Relaxed surfaces of BaLa2PtO5 (P4/mbm)

Miller indices refer to the conventional cell with roughly a = 6.9 Å, c = 5.9 Å. A slab's termination, or an adsorbate's site, needn't be the most stable one. Unless it was free, the lattice is the bulk crystal's, which may come from another functional.

A (100) slab (4 Ba, 8 La, 20 O and 4 Pt atoms), relaxed in r2SCAN+rVV10:
36
Lattice="5.9212 0 0 0 6.8779 0 0 0 28.5168" pbc="T T F"
La 2.961 4.542 8.079
O 1.53 2.607 8.215
O 4.391 2.607 8.215
O 2.961 6.617 9.036
Ba 0 0.304 9.139
Pt 0 3.563 9.078
O 1.508 4.402 10.106
O 4.413 4.402 10.106
La 2.961 2.136 10.188
La 2.961 5.629 11.386
O 1.429 0.929 11.49
O 4.492 0.929 11.49
Ba 0 3.429 12.521
Pt 0 6.844 12.52
O 2.961 3.4 12.557
O 1.445 5.89 13.541
O 4.476 5.89 13.541
La 2.961 1.215 13.705
La 2.961 4.654 14.811
O 1.445 2.451 14.976
O 4.476 2.451 14.976
Pt 0 3.405 15.997
O 2.961 6.839 15.96
Ba 0 6.868 15.996
O 1.429 4.368 17.027
O 4.492 4.368 17.027
La 2.961 2.19 17.13
La 2.961 5.575 18.328
O 1.508 0.963 18.411
O 4.413 0.963 18.411
Pt 0 0.124 19.439
Ba 0 3.743 19.378
O 2.961 3.178 19.481
O 1.53 6.046 20.302
O 4.391 6.046 20.302
La 2.961 1.103 20.437

A (201) slab (8 Ba, 16 La, 40 O and 8 Pt atoms), relaxed in r2SCAN+rVV10:
72
Lattice="6.8779 0 0 0 13.6947 0 0 0 27.6951" pbc="T T F"
O 1.958 10.493 7.309
O 2.478 3.068 7.484
Pt 0.783 11.791 8.012
Ba 4.129 11.786 8.15
Ba 4.333 4.262 8.307
La 1.372 1.588 8.416
La 1.966 8.437 8.518
O 6.494 13.213 8.504
O 6.056 2.571 9.119
O 2.94 6.397 9.08
O 4.154 9.412 9.235
O 3.179 0.406 9.371
O 0.084 7.83 9.52
La 4.757 7.254 10.341
La 5.414 0.55 10.38
O 5.934 5.181 10.638
Pt 6.817 3.395 10.798
O 4.419 11.948 10.809
Pt 3.324 10.245 10.888
O 0.813 1.587 10.963
O 2.327 8.521 11.032
Ba 6.747 10.17 11.094
La 1.376 6.293 11.155
La 2.092 13.426 11.409
O 6.865 12.678 12.184
O 3.391 5.984 12.286
O 4.406 0.855 12.394
O 5.71 7.783 12.352
O 0.705 4.133 12.496
O 2.476 11.009 12.536
La 5.501 5.368 13.313
La 4.633 12.213 13.327
O 0.932 6.775 13.694
Ba 3.291 8.4 13.786
Pt 6.802 8.483 13.832
O 5.811 10.238 13.799
Pt 3.363 1.696 13.863
Ba 6.73 1.779 13.909
O 2.372 13.636 13.896
O 4.371 3.404 14.001
La 2.062 4.812 14.382
La 1.195 11.661 14.368
O 4.144 6.046 15.199
O 5.914 12.865 15.159
O 2.271 2.396 15.343
O 0.967 9.325 15.301
O 6.83 4.195 15.409
O 3.426 11.196 15.511
La 5.531 10.448 16.286
La 4.815 3.886 16.54
Ba 3.308 0.01 16.601
O 5.766 1.658 16.663
O 4.252 8.592 16.732
Pt 6.763 13.629 16.807
Pt 3.378 6.785 16.897
O 0.98 11.926 16.886
O 2.495 4.998 17.057
La 1.975 9.63 17.315
La 1.318 2.926 17.354
O 3.522 2.349 18.175
O 6.618 9.773 18.324
O 0.715 0.768 18.461
O 6.379 3.782 18.615
O 2.617 7.609 18.576
La 5.405 1.742 19.177
O 3.055 10.661 19.191
La 4.811 8.591 19.279
Ba 0.894 5.917 19.388
Ba 0.69 12.088 19.545
Pt 4.222 12.083 19.683
O 5.917 7.112 20.211
O 5.397 13.381 20.386

A (101) slab (10 Ba, 20 La, 50 O and 10 Pt atoms), relaxed in r2SCAN+rVV10 with the first 36 atoms held:
90
Lattice="6.8779 0 0 0 9.0755 0 0 0 37.5589" pbc="T T F"
La 1.2 7.961 14.631
O 2.461 0.823 14.949
O 0.978 5.329 14.912
Ba 0 2.514 15.414
Pt 3.439 2.514 15.414
O 3.439 7.052 15.414
O 4.417 4.205 15.879
O 5.9 8.775 15.916
La 5.678 6.142 16.197
La 2.239 5.355 16.875
O 2.461 2.723 17.156
O 0.978 7.292 17.192
O 0 4.445 17.658
Pt 0 8.983 17.658
Ba 3.439 8.983 17.658
O 5.9 1.599 18.123
O 4.417 6.168 18.159
La 4.639 3.536 18.441
La 1.2 2.749 19.118
O 0.978 0.116 19.399
O 2.461 4.686 19.436
O 3.439 1.839 19.901
Ba 0 6.377 19.901
Pt 3.439 6.377 19.901
O 5.9 3.562 20.403
O 4.417 8.068 20.366
La 5.678 0.93 20.684
La 2.239 0.143 21.362
O 2.461 6.586 21.643
O 0.978 2.079 21.68
Pt 0 3.771 22.145
Ba 3.439 3.771 22.145
O 0 8.309 22.145
O 4.417 0.956 22.647
O 5.9 5.462 22.61
La 4.639 7.399 22.928
O 1.67 0.076 7.646
O 2.833 4.653 8.117
La 1.985 6.794 8.054
Pt 0.528 1.259 8.609
Ba 3.955 1.097 8.755
O 0.106 5.895 8.873
O 4.131 7.418 9.033
O 6.081 2.788 9.19
La 4.787 4.969 9.332
La 1.35 4.029 9.941
O 0.781 1.285 10.529
O 2.381 6.025 10.594
O 3.432 3.026 10.715
Pt 3.373 7.718 10.898
Ba 6.778 7.664 11.055
O 4.472 0.306 11.328
O 5.82 4.878 11.455
La 5.696 2.339 11.708
La 2.25 1.483 12.371
O 1.024 3.45 12.636
O 2.504 7.974 12.697
Ba 3.404 5.141 13.137
O 0.005 0.603 13.219
Pt 6.861 5.097 13.165
O 4.361 2.32 13.638
O 5.888 6.803 13.629
La 4.637 8.765 13.966
La 1.198 6.595 23.593
O 0.922 3.965 23.921
O 2.45 8.558 23.93
O 3.444 5.682 24.34
Ba 6.843 1.144 24.422
Pt 3.422 1.187 24.394
O 4.463 2.835 24.923
O 5.943 7.387 24.862
La 5.689 4.801 25.188
La 2.257 3.946 25.851
O 2.381 1.407 26.104
O 1.034 5.979 26.231
Ba 3.339 7.696 26.504
Pt 6.812 7.642 26.661
O 6.871 3.259 26.844
O 5.82 0.26 26.965
O 4.22 5 27.03
La 4.789 2.256 27.618
La 1.348 1.315 28.227
O 2.642 3.497 28.369
O 0.692 7.943 28.526
O 3.545 0.39 28.686
Ba 0.516 5.188 28.804
Pt 3.967 5.026 28.95
O 6.272 1.631 29.442
La 5.424 8.566 29.505
O 5.109 6.209 29.913

A (101) slab (6 Ba, 12 La, 30 O and 6 Pt atoms), relaxed in r2SCAN+rVV10:
54
Lattice="6.8779 0 0 0 9.0755 0 0 0 28.5842" pbc="T T F"
O 1.612 0.074 7.658
O 2.778 4.651 8.117
La 1.931 6.793 8.053
Pt 0.469 1.258 8.62
Ba 3.894 1.099 8.768
O 0.051 5.893 8.862
O 4.078 7.419 9.039
O 6.021 2.786 9.195
La 4.735 4.97 9.324
La 1.29 4.027 9.94
O 0.721 1.289 10.54
O 2.314 6.034 10.591
O 3.372 3.036 10.73
Pt 3.313 7.724 10.9
Ba 6.73 7.667 11.052
O 4.414 0.309 11.337
O 5.759 4.887 11.442
La 5.633 2.348 11.721
La 2.18 1.496 12.396
O 0.956 3.459 12.62
O 2.425 7.987 12.689
Ba 3.333 5.147 13.111
O 6.821 0.608 13.231
Pt 6.786 5.095 13.159
O 5.83 6.804 13.622
O 4.306 2.323 13.663
La 4.585 8.758 13.94
La 1.146 7.952 14.644
O 0.867 5.311 14.921
O 2.391 0.83 14.962
Pt 3.347 2.539 15.425
O 3.382 7.026 15.353
Ba 6.772 2.487 15.473
O 5.864 8.722 15.895
O 4.395 4.175 15.964
La 5.619 6.138 16.188
La 2.194 5.286 16.863
O 2.32 2.747 17.143
O 0.975 7.325 17.247
Ba 3.291 9.043 17.532
Pt 6.751 8.985 17.685
O 6.811 4.598 17.854
O 5.753 1.6 17.993
O 4.16 6.345 18.044
La 4.729 3.607 18.644
La 1.296 2.664 19.26
O 2.582 4.848 19.389
O 0.639 0.215 19.545
O 3.49 1.741 19.722
Ba 0.455 6.535 19.816
Pt 3.908 6.376 19.964
La 5.37 0.841 20.531
O 6.217 2.983 20.467
O 5.051 7.56 20.926

A (211) slab (16 Ba, 32 La, 80 O and 16 Pt atoms), relaxed in r2SCAN+rVV10 with the first 58 atoms held:
144
Lattice="11.3873 0 0 -2.1506 18.0232 0 0 0 26.7182" pbc="T T F"
La 0.912 1.138 11.518
O 0.245 3.71 11.523
La -0.163 10.15 11.518
O -0.831 12.721 11.523
O 3.217 1.44 11.711
O 2.142 10.451 11.711
La 6.695 4.926 11.93
La 5.62 13.938 11.93
Pt 5.156 1.881 11.994
O 4.618 6.387 11.994
Ba 10.312 6.387 11.994
Pt 4.081 10.893 11.994
O 3.543 15.398 11.994
Ba 9.237 15.398 11.994
La 2.541 7.848 12.058
La 1.466 16.859 12.058
O 7.095 2.323 12.277
O 6.02 11.334 12.277
O 10.067 0.053 12.466
La 9.4 2.624 12.471
O 8.992 9.064 12.466
La 8.325 11.636 12.471
O 1.759 5.804 12.866
O 0.684 14.815 12.866
O 4.731 3.534 13.054
O 3.656 12.545 13.054
Pt 1.002 4.01 13.359
O 0.464 8.516 13.359
Ba 6.158 8.516 13.359
Pt -0.074 13.022 13.359
O -0.611 17.527 13.359
Ba 5.082 17.527 13.359
O 8.66 4.486 13.664
O 7.584 13.498 13.664
O 0.245 2.216 13.853
O -0.831 11.228 13.853
La 3.991 5.396 14.248
La 2.916 14.408 14.248
O 3.324 7.968 14.253
O 2.248 16.979 14.253
O 6.296 5.698 14.441
O 5.221 14.709 14.441
La 10.85 0.172 14.66
Ba 3.079 1.633 14.724
O 8.773 1.633 14.724
Pt 8.235 6.139 14.724
La 9.774 9.184 14.66
Ba 2.004 10.645 14.724
O 7.697 10.645 14.724
Pt 7.16 15.151 14.724
La 6.695 3.094 14.788
La 5.62 12.106 14.788
O 10.174 6.58 15.007
O 9.098 15.592 15.007
O 1.759 4.311 15.195
La 1.092 6.882 15.2
O 0.684 13.322 15.195
La 0.016 15.894 15.2
O 4.067 2.578 7.674
Ba 9.222 17.861 8.298
O 5.672 0.148 8.371
Pt 5.116 3.854 8.501
O 0.41 13.887 8.549
O 1.502 4.843 8.678
O 3.639 11.131 8.71
O 6.572 17.171 8.772
O 7.162 8.375 8.896
La 2.139 9.693 8.94
O 9.341 15.188 8.937
La 8.314 6.208 9.021
La 7.075 14.842 8.962
La 3.7 0.785 9.098
O 1.331 1.884 9.22
O 10.513 6.074 9.198
La -0.283 3.635 9.275
La -1.328 12.607 9.305
Pt -0.089 15.615 9.301
Ba 7.35 1.777 9.398
O 6.138 5.244 9.407
Pt 1.033 6.606 9.394
O 0.448 11.117 9.372
O 2.919 7.223 9.545
Ba 6.024 11.052 9.473
O 4.976 14.065 9.588
O 1.796 16.136 9.658
La 4.088 16.391 9.709
La 5.173 7.395 9.842
O 10 1.527 10.082
O 8.848 10.633 10.206
Ba 2.266 13.143 10.211
O -0.605 17.288 10.314
O 0.58 8.279 10.403
O 8.671 4.284 10.483
O 7.66 13.265 10.5
Pt 8.174 8.798 10.648
Pt 7.21 17.696 10.636
Ba 2.941 4.287 10.764
O 4.551 9.239 10.983
O 5.635 0.162 11.119
O 7.522 6.952 11.187
O 6.559 15.906 11.188
O 5.788 1.08 15.429
O 4.66 10.196 15.569
O 7.776 7.824 15.656
O 6.738 16.764 15.856
Ba 9.253 12.608 16.046
Pt 4.067 8.355 16.091
Pt 2.983 17.321 16.053
O 4.646 3.748 16.183
Ba 10.218 3.807 16.233
O 3.679 12.87 16.283
O -0.783 17.736 16.341
O 0.543 8.761 16.403
O 2.274 15.473 16.529
O 3.423 6.498 16.618
La 8.207 0.74 16.9
O 9.491 9.897 16.999
O 7.223 2.809 17.136
La 7.14 9.471 17.132
O 10.469 0.712 17.247
O 6.479 11.791 17.229
O -0.721 14.895 17.309
Ba 4.844 15.294 17.271
Pt 0.962 1.376 17.359
La 2.301 4.382 17.404
Ba 6.465 5.873 17.405
Pt -0.018 10.425 17.397
O 2.865 1.932 17.473
La 1.113 13.47 17.462
La 8.869 16.222 17.536
O 8.864 5.342 17.574
O 0.721 6.125 17.582
La 5.102 1.937 17.671
La 9.796 7.227 17.714
O 1.921 10.903 17.796
La 4.164 11.264 17.816
O 4.003 17.812 17.796
O 4.656 8.963 17.954
O 0.524 3.112 18.113
O -0.567 12.147 18.123
Pt 6.925 13.411 18.226
Ba 2.11 8.168 18.413
O 7.765 7.856 18.525
O 7.223 15.225 18.781

A (110) slab (12 Ba, 24 La, 60 O and 12 Pt atoms), relaxed in r2SCAN+rVV10:
108
Lattice="9.7268 0 0 0 11.8423 0 0 0 30.3901" pbc="T T F"
Ba 8.841 11.84 7.686
O 0.388 2.326 7.886
O 0.388 9.513 7.886
Ba 9.268 5.919 8.136
La 2.308 2.772 8.638
La 2.308 9.066 8.638
O 7.246 1.521 9.075
O 7.505 4.399 9.098
O 7.505 7.44 9.098
O 7.246 10.317 9.075
O 1.044 4.41 9.922
O 1.044 7.429 9.922
Pt 2.418 5.919 10.019
O 3.824 1.543 10.085
O 3.824 10.296 10.085
La 8.963 2.827 10.234
O 3.73 4.395 10.177
O 3.73 7.443 10.177
La 8.963 9.011 10.234
Pt 2.53 11.84 10.229
La 5.667 3.011 10.307
La 5.667 8.828 10.307
Pt 7.315 5.919 10.413
Pt 7.262 11.84 10.387
O 1.197 1.479 10.489
O 1.197 10.36 10.489
O 7.278 1.477 11.756
O 7.157 4.464 11.782
O 7.157 7.375 11.782
O 7.278 10.362 11.756
La 2.458 3.015 11.993
La 2.458 8.824 11.993
O 4.827 2.921 12.696
O 0.006 3.083 12.704
O 0.006 8.755 12.704
O 4.827 8.918 12.696
Ba 0.063 11.84 12.727
Ba 4.883 11.84 12.74
Ba 4.873 5.919 12.768
Ba 9.668 5.919 12.781
La 7.312 2.959 13.488
La 7.312 8.879 13.488
O 2.404 1.47 13.765
O 2.465 4.48 13.809
O 2.465 7.358 13.809
O 2.404 10.368 13.765
O 8.704 1.44 15.129
O 8.704 10.399 15.129
Pt 2.437 11.84 15.141
O 5.899 1.443 15.184
La 0.748 2.959 15.171
La 4.129 2.959 15.171
O 5.899 4.474 15.158
O 8.704 4.478 15.212
Pt 2.437 5.919 15.201
Pt 7.301 5.919 15.188
O 5.899 7.364 15.158
O 8.704 7.361 15.212
La 0.748 8.88 15.171
La 4.129 8.88 15.171
O 5.899 10.396 15.184
Pt 7.301 11.84 15.154
O 2.465 1.437 16.533
O 2.465 10.402 16.533
O 2.404 4.447 16.576
O 2.404 7.392 16.576
La 7.312 2.958 16.854
La 7.312 8.88 16.854
O 0.006 2.834 17.638
O 4.827 2.997 17.646
Ba 0.063 5.919 17.615
Ba 4.883 5.919 17.602
O 4.827 8.842 17.646
O 0.006 9.005 17.638
Ba 4.873 11.84 17.574
Ba 9.668 11.84 17.561
La 2.458 2.903 18.349
La 2.458 8.936 18.349
O 7.157 1.454 18.559
O 7.278 4.44 18.586
O 7.278 7.398 18.586
O 7.157 10.385 18.559
O 1.197 4.439 19.853
O 1.197 7.4 19.853
Pt 7.315 11.84 19.928
La 5.667 2.907 20.035
Pt 7.262 5.919 19.954
La 5.667 8.932 20.035
La 8.963 3.09 20.108
Pt 2.53 5.919 20.112
La 8.963 8.749 20.108
O 3.73 1.522 20.165
O 3.73 10.317 20.165
O 3.824 4.375 20.256
O 3.824 7.464 20.256
Pt 2.418 11.84 20.323
O 1.044 1.507 20.419
O 1.044 10.331 20.419
O 7.505 1.518 21.243
O 7.505 10.32 21.243
O 7.246 4.396 21.267
O 7.246 7.442 21.267
La 2.308 3.145 21.703
La 2.308 8.693 21.703
Ba 9.268 11.84 22.205
O 0.388 3.591 22.456
O 0.388 8.247 22.456
Ba 8.841 5.919 22.656

A (210) slab (16 Ba, 32 La, 80 O and 16 Pt atoms), relaxed in r2SCAN+rVV10:
144
Lattice="11.8423 0 0 0 15.3794 0 0 0 28.1035" pbc="T T F"
O 1.779 7.774 7.169
O 2.515 0.525 7.948
La 2.932 2.678 8.093
La 8.82 2.781 8.194
Ba 0.2 15.02 8.211
Pt 0.337 7.477 8.292
La 3.042 9.273 8.542
La 8.918 9.127 8.713
O 10.384 1.634 9.244
O 7.394 10.733 9.162
O 1.437 10.849 9.177
O 4.564 10.796 9.212
O 10.459 10.781 9.237
O 2.884 4.611 9.441
O 7.517 7.319 9.352
O 4.384 7.427 9.404
O 9.083 4.408 9.465
Ba 5.771 5.326 9.514
O 10.65 7.275 9.454
Pt 0.008 12.186 9.517
O 7.445 1.93 9.582
O 4.468 2.104 9.577
Pt 5.998 12.12 9.559
O 1.329 2.31 9.663
Ba 11.838 4.637 9.81
O 1.424 13.625 9.901
O 10.44 13.614 9.917
O 4.601 13.455 10.045
O 7.366 13.489 10.019
La 3.235 15.179 10.164
La 8.781 15.151 10.506
Pt 11.738 1.551 10.841
Pt 5.921 1.596 10.881
La 2.856 6.72 10.858
La 2.939 11.793 10.888
La 8.895 11.762 10.905
La 8.912 6.658 10.998
O 2.724 9.097 10.96
Ba 5.925 9.164 10.952
O 8.953 9.113 11.064
Ba 11.826 9.348 11.151
La 2.969 3.16 11.506
La 8.794 3.104 11.698
O 4.403 4.954 11.993
O 4.429 1.166 12.145
O 1.409 4.825 12.123
O 7.356 4.856 12.109
O 7.332 1.104 12.245
O 10.292 1.051 12.155
O 10.369 4.784 12.185
O 1.283 1.318 12.257
Ba 0.021 13.795 12.416
O 2.907 13.938 12.425
Ba 5.909 13.703 12.479
O 8.874 13.882 12.519
Pt 11.806 6.14 12.619
Pt 5.893 6.171 12.567
O 4.41 11.176 12.725
O 7.412 11.187 12.751
O 10.354 11.24 12.778
O 1.45 11.252 12.763
O 4.408 7.46 12.933
O 1.414 7.446 13.042
O 7.379 7.417 13.066
O 10.354 7.418 13.115
La 2.942 9.187 13.531
La 8.854 9.176 13.572
La 2.9 0.479 13.809
La 8.866 0.462 13.988
O 2.978 3.135 14.036
Ba 11.811 3.097 14.035
Pt 5.906 10.723 14.017
O 8.899 3.017 14.067
Ba 5.89 3.055 14.069
La 2.944 5.69 14.115
Pt 11.827 10.808 14.087
La 8.821 5.673 14.295
La 2.933 12.355 14.531
La 8.863 12.344 14.572
O 1.458 14.114 15.038
O 4.433 14.113 14.988
O 7.335 14.085 15.061
O 10.329 14.072 15.171
O 4.433 10.291 15.325
O 7.371 10.28 15.34
O 1.49 10.344 15.352
O 10.331 10.355 15.378
Pt 5.885 0.012 15.485
Pt 11.814 15.36 15.537
O 2.952 7.649 15.584
Ba 11.831 7.828 15.624
O 8.828 7.593 15.679
Ba 5.942 7.736 15.687
O 7.204 4.833 15.847
O 4.448 1.368 15.919
O 1.41 5.048 15.858
O 4.37 5.101 15.949
O 1.435 1.296 15.994
O 7.33 1.327 15.98
O 10.351 4.985 15.959
O 10.324 1.198 16.111
La 2.873 3.047 16.406
La 8.89 2.992 16.597
Ba 5.905 12.183 16.953
O 3.031 12.418 17.04
O 8.645 12.434 17.143
La 2.991 14.873 17.105
Pt 0 4.556 17.223
La 8.86 9.738 17.215
La 2.974 9.769 17.199
Ba 0.004 12.368 17.152
La 8.777 14.811 17.245
Pt 5.816 4.601 17.263
La 2.86 6.38 17.598
La 9.156 6.352 17.94
O 1.445 8.042 18.084
O 10.522 8.076 18.058
O 4.519 7.917 18.187
O 7.345 7.906 18.203
Ba 5.917 1.514 18.294
O 7.25 3.842 18.441
O 10.389 4.048 18.526
O 1.524 4.221 18.521
Pt 0.077 9.411 18.544
Ba 11.692 0.825 18.59
O 3.161 1.744 18.639
Pt 5.929 9.345 18.587
O 4.729 14.256 18.65
O 8.805 1.54 18.663
O 10.305 14.104 18.699
O 1.595 14.213 18.752
O 4.462 4.517 18.859
O 7.358 10.682 18.926
O 10.486 10.735 18.892
O 1.472 10.799 18.942
O 4.537 10.75 18.866
La 2.997 12.405 19.39
La 8.963 12.258 19.562
Pt 6.259 14.054 19.812
La 2.899 3.371 19.91
Ba 6.121 6.512 19.892
La 8.854 3.474 20.01
O 8.436 5.626 20.156
O 7.7 13.757 20.935

A (211) slab (8 Ba, 16 La, 40 O and 8 Pt atoms), relaxed in r2SCAN+rVV10 with the first 30 atoms held:
72
Lattice="9.0755 0 0 1.3492 11.3071 0 0 0 27.2117" pbc="T T F"
O 5.421 0.682 11.523
La 8.053 1.04 11.518
O 8.027 3.365 11.711
La 4.978 7.232 11.93
O 3.281 5.343 11.994
Pt 7.819 5.343 11.994
Ba 3.955 10.996 11.994
La 1.584 3.453 12.058
O 7.61 7.32 12.277
La 7.584 9.645 12.471
O 10.216 10.003 12.466
O 3.521 2.434 12.866
O 6.127 5.117 13.054
O 0.675 1.47 13.359
Pt 5.212 1.47 13.359
Ba 1.349 7.123 13.359
O 5.647 9.13 13.664
O 6.904 0.506 13.853
La 4.19 4.602 14.248
O 1.558 4.244 14.253
O 4.164 6.927 14.441
Ba 7.819 3.251 14.724
Pt 3.955 8.904 14.724
O 8.493 8.904 14.724
La 10.19 10.794 14.66
La 6.796 7.015 14.788
O 3.747 10.882 15.007
La 2.371 1.899 15.2
O 5.004 2.257 15.195
O 8.733 5.996 15.595
O 9.257 5.537 8.344
Ba 1.49 11.212 8.281
O 4.468 2.168 8.677
O 1.887 8.476 8.771
O 4.202 11.085 8.928
La 4.29 8.775 8.95
O 7.39 1.658 9.069
La 8.849 3.626 9.226
La 5.422 0.253 9.267
Pt 2.626 1.775 9.302
Ba 8.078 7.487 9.482
O 2.278 3.726 9.635
O 4.719 6.558 9.555
La 2.315 6.045 9.692
O 8.781 10.161 10.039
O 0.87 1.443 10.264
O 5.959 9.163 10.441
Pt 1.435 9.241 10.627
Ba 5.069 3.625 10.749
O 9.583 5.608 11.086
O 3.143 8.38 11.154
O 2.309 8.71 15.871
Pt 1.414 5.105 16.054
O 5.961 5.238 16.225
Ba 6.54 10.723 16.199
O 0.458 1.344 16.274
O 3.17 4.183 16.449
O 6.765 8.121 16.807
La 9.304 8.235 17.051
O 9.609 10.487 17.205
O 3.258 1.126 17.285
Pt 7.815 1.137 17.317
Ba 3.81 6.794 17.252
O 7.456 3.101 17.439
La 4.985 2.775 17.476
La 3.085 10.801 17.589
La 7.914 5.304 17.822
O 1.204 6.108 17.783
O 6.019 0.903 18.11
O 4.507 9.223 18.258
Pt 6.248 8.261 18.634
O 7.971 7.32 18.948

A (201) slab (8 Ba, 16 La, 40 O and 8 Pt atoms), relaxed in r2SCAN+rVV10 with the first 24 atoms held:
72
Lattice="6.8779 0 0 0 13.6947 0 0 0 27.3606" pbc="T T F"
O 4.417 6.018 12.385
O 5.9 12.866 12.385
O 0 4.226 12.475
O 3.439 11.073 12.475
O 2.461 2.434 12.566
O 0.978 9.281 12.566
La 4.639 3.623 13.513
La 5.678 10.471 13.513
O 5.9 1.689 13.848
O 4.417 8.537 13.848
Ba 0 6.786 13.962
Pt 3.439 6.786 13.962
Pt 0 13.634 13.962
Ba 3.439 13.634 13.962
O 2.461 5.036 14.077
O 0.978 11.883 14.077
La 1.2 3.102 14.411
La 2.239 9.949 14.411
O 3.439 2.499 15.449
O 5.9 4.291 15.359
O 0 9.346 15.449
O 4.417 11.139 15.359
O 0.978 0.707 15.539
O 2.461 7.554 15.539
O 1.908 1.838 7.459
O 1.531 8.685 7.459
O 6.491 4.947 8.013
O 3.826 11.794 8.013
Ba 4.152 3.183 8.14
Pt 0.821 3.304 8.087
Ba 6.165 10.031 8.14
Pt 2.618 10.151 8.087
La 1.316 6.571 8.447
La 2.123 13.418 8.447
O 4.287 0.806 9.338
O 6.03 7.654 9.338
O 3.262 5.584 9.361
O 0.177 12.431 9.361
O 0.625 3.869 9.931
O 2.814 10.716 9.931
La 5.629 5.435 10.417
La 4.688 12.282 10.417
Pt 3.384 1.628 10.942
O 4.468 3.34 10.887
Pt 0.055 8.475 10.942
O 5.848 10.188 10.887
O 1.09 6.755 10.959
O 2.348 13.602 10.959
Ba 6.775 1.673 11.135
Ba 3.542 8.52 11.135
La 2.231 4.755 11.419
La 1.208 11.602 11.419
La 5.602 2.027 16.547
La 4.715 8.875 16.547
O 5.708 6.787 16.731
O 4.609 13.634 16.731
Ba 3.215 5.156 16.781
Ba 0.224 12.004 16.781
O 0.992 3.417 17.008
Pt 6.766 5.12 16.961
O 2.447 10.264 17.008
Pt 3.551 11.968 16.961
La 2.114 1.398 17.474
La 1.325 8.245 17.474
O 6.78 0.629 18.316
O 3.536 7.476 18.316
O 4.141 2.109 18.548
O 0.67 6.141 18.539
O 6.176 8.957 18.548
O 2.769 12.989 18.539
La 4.834 0.139 19.217
La 5.483 6.987 19.217

A (311) slab (10 Ba, 20 La, 50 O and 10 Pt atoms), relaxed in r2SCAN+rVV10 with the first 35 atoms held:
90
Lattice="9.0755 0 0 -2.5139 15.1172 0 0 0 25.7525" pbc="T T F"
O -0.823 9.564 11.005
O 5.647 6.892 11.304
O 6.127 2.834 11.428
Ba 1.349 4.863 11.366
Ba 0.092 12.421 11.366
O 3.521 0.162 11.728
La 1.114 8.708 11.983
O 6.353 11.529 12.009
La 3.721 11.178 12.079
O 3.747 8.857 12.308
O -0.582 6.861 12.387
Pt 3.955 6.861 12.387
O -1.839 14.419 12.387
Pt 2.698 14.419 12.387
O 4.164 4.865 12.466
La 4.19 2.543 12.696
O 1.558 2.192 12.765
La 6.796 5.014 12.791
O 4.39 13.56 13.047
O 1.784 10.888 13.346
Ba 7.819 1.3 13.408
Ba 6.562 8.859 13.408
O 2.264 6.83 13.47
O -0.342 4.158 13.769
La 6.327 12.704 14.025
La 2.371 0.057 14.12
O 5.004 0.408 14.051
Pt 1.349 3.298 14.429
O 5.887 3.298 14.429
Pt 0.092 10.857 14.429
O 4.63 10.857 14.429
O -0.116 12.853 14.35
O 0.301 8.861 14.508
La 0.327 6.539 14.737
O 6.77 6.188 14.807
O 0.871 12.124 7.632
O 2.096 0.547 8.028
La 8.688 0.488 8.016
O 4.806 2.796 8.05
La 2.593 2.951 7.978
Pt -0.088 13.686 8.185
O 4.489 14.137 8.315
O 3.091 5.129 8.363
O 5.92 6.418 8.587
O 6.929 9.269 8.73
La 0.052 10.025 8.677
La 3.056 12.273 8.685
Pt 1.902 6.551 8.85
O 0.346 2.545 9.018
Ba 4.447 8.334 9.296
O 0.749 8.008 9.436
O -1.606 14.015 9.402
Ba 5.17 0.804 9.548
La 5.169 4.569 9.54
O 4.83 11.233 9.724
La 7.613 7.059 9.952
O 1.837 10.654 10.109
O 7.977 0.747 10.325
O 3.095 2.77 10.275
Pt 7.82 2.763 10.273
Pt 6.594 10.444 10.335
O 7.736 4.75 10.362
O 2.928 13.29 10.707
La 5.564 13.581 10.745
La 1.535 1.028 10.781
La 2.98 8.905 14.895
O 3.041 2.427 15.08
O -2.126 14.919 15.313
O 5.113 8.05 15.515
O -1.608 10.902 15.499
Ba 3.738 5.251 15.69
Ba 2.672 12.685 15.858
La 7.249 4.039 16.128
O 0.945 4.286 16.143
La 5.004 1.479 16.239
O 7.654 1.693 16.25
O 1.93 7.345 16.25
Pt 6.721 7.48 16.437
Pt 5.291 14.8 16.434
O 0.445 15.036 16.531
O 5.618 12.815 16.586
La 5.462 10.415 16.701
O 3.228 10.215 16.804
La -0.81 13.083 16.878
Ba 1.184 1.829 17.075
O 5.31 3.607 17.133
O 3.567 14.73 17.265
Ba 0.707 9.362 17.524
O 0.708 11.85 17.556
O 7.145 8.602 17.854

A (111) slab (6 Ba, 12 La, 30 O and 6 Pt atoms), relaxed in r2SCAN+rVV10 with the first 20 atoms held:
54
Lattice="9.0755 0 0 3.8631 8.2123 0 0 0 27.0746" pbc="T T F"
O 3.041 3.171 11.658
O 10.633 5.508 11.658
La 4.19 5.54 12.015
O 6.127 6.769 12.437
O 5.887 3.737 12.582
Pt 10.425 3.737 12.582
Pt 7.819 7.843 12.582
O 12.356 7.843 12.582
O 5.647 0.704 12.727
La 7.584 1.933 13.15
O 1.141 1.965 13.507
O 8.733 4.302 13.507
O 4.164 5.523 14.347
Ba 3.955 2.511 14.461
La 6.796 5.184 14.461
Ba 10.425 6.617 14.461
La 4.978 8.049 14.461
O 7.61 7.71 14.576
O 8.253 0.719 15.416
O 6.77 3.056 15.416
O 6.324 6.897 7.413
La 8.14 8.055 8.222
O 6.198 1.052 8.775
Pt 5.242 6.211 8.754
O 3.289 1.971 8.957
Pt 7.872 2.116 8.986
O 9.675 6.226 8.963
La 2.279 4.346 9.198
O 9.525 3.166 9.288
O 4.938 4.55 9.835
O 3.608 6.635 9.836
Ba 1.446 0.887 10.578
La 4.97 2.348 10.567
Ba 7.883 5.037 10.583
La 10.706 7.608 10.572
O 8.053 7.985 10.608
O 7.639 1.97 10.869
La 9.382 3.113 15.699
O 2.301 4.215 16.145
O 8.544 5.333 16.329
Pt 3.919 5.365 16.344
Pt 6.566 1.306 16.391
O 5.604 6.495 16.552
O 1.99 1.229 16.656
La 7.722 7.772 16.908
O 4.862 1.936 17.315
O 10.307 7.695 17.275
Ba 3.843 8.106 17.889
Ba 6.488 4.398 18.006
La 2.886 2.875 18.052
La 9.921 5.613 18.232
O 9.638 3.26 18.276
O 3.534 5.213 18.391
O 7.89 6.413 18.826
